Relaxed structures from a DFT study of these cases:
- cleavage on the (110) plane of NiAl (Pm-3m)
- the (110) surface of NiAl (Pm-3m); cut between atomic planes 2.02 Å apart, with Ni and Al outermost on both sides

They can include metastable forms, forms that only their symmetry keeps from distorting, and reference structures, such as a clean host or a free molecule. Many lattices were held, and may come from another functional. Learned potentials proposed many of the starting structures, and made any amorphous part.

A slab (8 Al and 8 Ni atoms), relaxed in r2SCAN with the first 4 atoms held:
16
Lattice="2.8604 0 0 0 4.0453 0 0 0 26.7" pbc="T T F"
Ni 0 0 12.319
Al 1.43 2.023 12.319
Al 1.43 0 14.341
Ni 0 2.023 14.341
Al 1.456 0.014 6.169
Ni 0.027 2.037 6.346
Ni 0.024 0.01 8.29
Al 1.453 2.032 8.26
Al 1.445 0.004 10.299
Ni 0.018 2.027 10.279
Al 1.415 2.019 16.361
Ni 2.842 4.042 16.381
Ni 2.836 2.013 18.37
Al 1.407 4.036 18.4
Ni 2.834 4.031 20.314
Al 1.405 2.01 20.491
